Relaxed crystal structures

AlCrO4F (R3m), relaxed in r2SCAN+rVV10:
{"group": "R3m", "cell": {"a": 5.523, "c": 11.169}, "sites": [["Al", "3a", 0, 0, 0], ["Cr", "3a", 0, 0, 0.4405], ["O", "3a", 0, 0, 0.5809], ["O", "9b", 0.1706, 0.8294, 0.0569], ["F", "3a", 0, 0, 0.8518]]}

AlCrO4F (C2/c), relaxed in r2SCAN+rVV10:
{"group": "C2/c", "cell": {"a": 7.34, "b": 7.31, "c": 7.047, "beta": 119.11}, "sites": [["Al", "4b", 0, 0.5, 0], ["Cr", "4e", 0, 0.1169, 0.25], ["O", "8f", 0.2087, -0.012, 0.3491], ["O", "8f", -0.0096, 0.2502, 0.0596], ["F", "4e", 0, 0.5611, 0.25]]}

AlCrO4F (Pnma), relaxed in r2SCAN+rVV10:
{"group": "Pnma", "cell": {"a": 7.042, "b": 6.413, "c": 7.367}, "sites": [["Al", "4c", 0.1222, 0.25, 0.2538], ["Cr", "4c", 0.8743, 0.25, 0.8696], ["O", "4c", 0.6869, 0.25, -0.0009], ["O", "4c", 0.0585, 0.25, 1.0044], ["O", "8d", 0.8765, 0.0413, 0.7416], ["F", "4c", 0.3717, 0.25, 0.1895]]}

AlCrO4F (P4/n), relaxed in r2SCAN+rVV10:
{"group": "P4/n", "origin": 2, "cell": {"a": 6.302, "c": 3.764}, "sites": [["Al", "2c", 0.25, 0.25, 0.2554], ["Cr", "2b", 0.25, 0.75, 0.5], ["O", "8g", 0.3084, 0.5413, 0.2605], ["F", "2c", 0.25, 0.25, 0.7633]]}

AlCrO4F (P212121), relaxed in r2SCAN+rVV10:
{"group": "P2_12_12_1", "cell": {"a": 11.094, "b": 5.127, "c": 6.413}, "sites": [["Al", "4a", 0.0576, 0.2617, 0.4117], ["Cr", "4a", 0.1579, 0.7768, 0.7183], ["O", "4a", 0.1037, 0.5626, 0.5568], ["O", "4a", 0.135, 0.0686, 0.6216], ["O", "4a", 0.3022, 0.7288, 0.7505], ["O", "4a", 0.0892, 0.7519, 0.9423], ["F", "4a", 0.0146, 0.9641, 0.2813]]}

AlCrO4F (Pnna), relaxed in r2SCAN+rVV10:
{"group": "Pnna", "cell": {"a": 12.7, "b": 10.446, "c": 6.326}, "sites": [["Al", "4a", 0, 0, 0], ["Al", "4d", 0.129, 0.25, 0.25], ["Cr", "4c", 0.25, 0, 0.0732], ["Cr", "4d", 0.5558, 0.25, 0.25], ["O", "8e", 0.0197, 0.6271, 0.3003], ["O", "8e", 0.1287, 0.2203, 0.5429], ["O", "8e", 0.1438, 0.5119, 0.5729], ["O", "8e", 0.2359, 0.1263, 0.2227], ["F", "8e", 0.0306, 0.1247, 0.202]]}

AlCrO4F (Cmc21), relaxed in r2SCAN+rVV10:
{"group": "Cmc2_1", "cell": {"a": 6.416, "b": 11.166, "c": 5.139}, "sites": [["Al", "4a", 0, 0.109, 0.262], ["Cr", "4a", 0, 0.3128, 0.7801], ["O", "4a", 0, 0.2077, 0.5601], ["O", "4a", 0, 0.2505, 0.0676], ["O", "8b", 0.2077, 0.3965, 0.7514], ["F", "4a", 0, 0.0211, 0.9659]]}

AlCrO4F (Pnnm), relaxed in r2SCAN+rVV10:
{"group": "Pnnm", "cell": {"a": 11.86, "b": 5.259, "c": 6.409}, "sites": [["Al", "4g", 0.117, 0.0531, 0], ["Cr", "4g", 0.3021, 0.5672, 0], ["O", "4g", 0.2035, 0.3499, 0], ["O", "4g", 0.2448, 0.8494, 0], ["O", "8h", 0.3814, 0.5403, 0.2069], ["F", "4g", 0.9823, 0.2178, 0]]}

AlCrO4F (C2/m), relaxed in r2SCAN+rVV10:
{"group": "C2/m", "cell": {"a": 9.469, "b": 5.482, "c": 7.646, "beta": 114.78}, "sites": [["Al", "4i", 0.1405, 0, 0.1738], ["Cr", "4i", 0.8303, 0, 0.2395], ["O", "4i", 0.239, 0, 0.9922], ["O", "4i", 0.0211, 0, 0.3181], ["O", "8j", 0.2689, 0.251, 0.3079], ["F", "4g", 0, 0.2129, 0]]}

AlCrO4F (P4122), relaxed in r2SCAN+rVV10:
{"group": "P4_122", "cell": {"a": 5.184, "c": 12.631}, "sites": [["Al", "4a", 0, 0.2268, 0], ["Cr", "4c", 0.2661, 0.2661, 0.375], ["O", "8d", 0.2354, 0.9715, 0.0438], ["O", "8d", 0.2312, 0.4614, 0.0586], ["F", "4c", 0.8142, 0.8142, 0.375]]}

AlCrO4F (P63/mmc), relaxed in r2SCAN+rVV10:
{"group": "P6_3/mmc", "cell": {"a": 9.924, "c": 6.455}, "sites": [["Al", "6h", 0.217, 0.434, 0.25], ["Cr", "6h", 0.8211, 0.6422, 0.25], ["O", "12j", 0.0113, 0.2654, 0.25], ["O", "12k", 0.2314, 0.4628, 0.5402], ["F", "6h", 0.4236, 0.8472, 0.25]]}

AlCrO4F (P41212), relaxed in r2SCAN+rVV10:
{"group": "P4_12_12", "cell": {"a": 8.824, "c": 4.849}, "sites": [["Al", "4a", 0.1023, 0.1023, 0], ["Cr", "4a", 0.7169, 0.7169, 0], ["O", "8b", 0.9587, 0.2374, 0.1483], ["O", "8b", 0.2509, 0.1648, 0.2473], ["F", "4a", 0.4607, 0.4607, 0]]}
